Relaxed structures from a DFT study of gaseous Si(OH); name: hydroxosilicon

They can include metastable forms and fragments. An ion may have rearranged or come apart. Learned potentials proposed many of the starting structures.

The neutral form of Si(OH) (1 H, 1 O and 1 Si atoms, doublet), relaxed in ωB97X-D3(BJ):
3
pbc="F F F"
Si -0.402 0.353 -1.171
O 0.119 0.257 0.394
H 0.283 -0.61 0.778

The cation of Si(OH) (1 H, 1 O and 1 Si atoms, charge +1, singlet), relaxed in ωB97X-D3(BJ):
3
pbc="F F F"
Si -0.445 0.417 -1.202
O 0.062 -0.058 0.172
H 0.383 -0.359 1.03

The anion of Si(OH) (1 H, 1 O and 1 Si atoms, charge -1, triplet), relaxed in ωB97X-D3(BJ):
3
pbc="F F F"
Si 0.285 1.274 -0.131
O 0.021 -0.365 0.425
H -0.306 -0.909 -0.294
